Relaxed crystal structures

BaAlGeF (P3m1), relaxed in r2SCAN+rVV10:
{"group": "P3m1", "cell": {"a": 4.361, "c": 5.492}, "sites": [["Ba", "1a", 0, 0, 0], ["Ge", "1b", "1/3", "2/3", 0.4271], ["Al", "1c", "2/3", "1/3", 0.516], ["F", "1c", "2/3", "1/3", 0.856]]}

BaGe3Te4 (R-3m), relaxed in r2SCAN+rVV10:
{"group": "R-3m", "cell": {"a": 4.352, "c": 43.994}, "sites": [["Ba", "3a", 0, 0, 0], ["Ge", "3b", 0, 0, 0.5], ["Ge", "6c", 0, 0, 0.2427], ["Te", "6c", 0, 0, 0.1287], ["Te", "6c", 0, 0, 0.386]]}

Ba3GeBr2 (P-3m1), relaxed in r2SCAN+rVV10:
{"group": "P-3m1", "cell": {"a": 5.865, "c": 6.77}, "sites": [["Ge", "1a", 0, 0, 0], ["Ba", "2d", "1/3", "2/3", 0.0998], ["Br", "2d", "2/3", "1/3", 0.4034], ["Ba", "1b", 0, 0, 0.5]]}

BaSr2GeBr2 (P-3m1), relaxed in r2SCAN+rVV10:
{"group": "P-3m1", "cell": {"a": 5.68, "c": 6.843}, "sites": [["Ge", "1a", 0, 0, 0], ["Sr", "2d", "1/3", "2/3", 0.1213], ["Br", "2d", "2/3", "1/3", 0.4037], ["Ba", "1b", 0, 0, 0.5]]}

BaAlGeH (P-3m1), relaxed in r2SCAN+rVV10:
{"group": "P-3m1", "cell": {"a": 4.333, "c": 10.564}, "sites": [["Ba", "1a", 0, 0, 0], ["Ba", "1b", 0, 0, 0.5], ["Ge", "2d", "1/3", "2/3", 0.2159], ["Al", "2d", "2/3", "1/3", 0.2657], ["H", "2d", "2/3", "1/3", 0.4267]]}

BaGe2Te2F2 (R3m), relaxed in r2SCAN+rVV10:
{"group": "R3m", "cell": {"a": 4.136, "c": 36.034}, "sites": [["Ba", "3a", 0, 0, 0], ["F", "3a", 0, 0, 0.636], ["F", "3a", 0, 0, 0.358], ["Te", "3a", 0, 0, 0.105], ["Ge", "3a", 0, 0, 0.4775], ["Te", "3a", 0, 0, 0.8752], ["Ge", "3a", 0, 0, 0.2488]]}
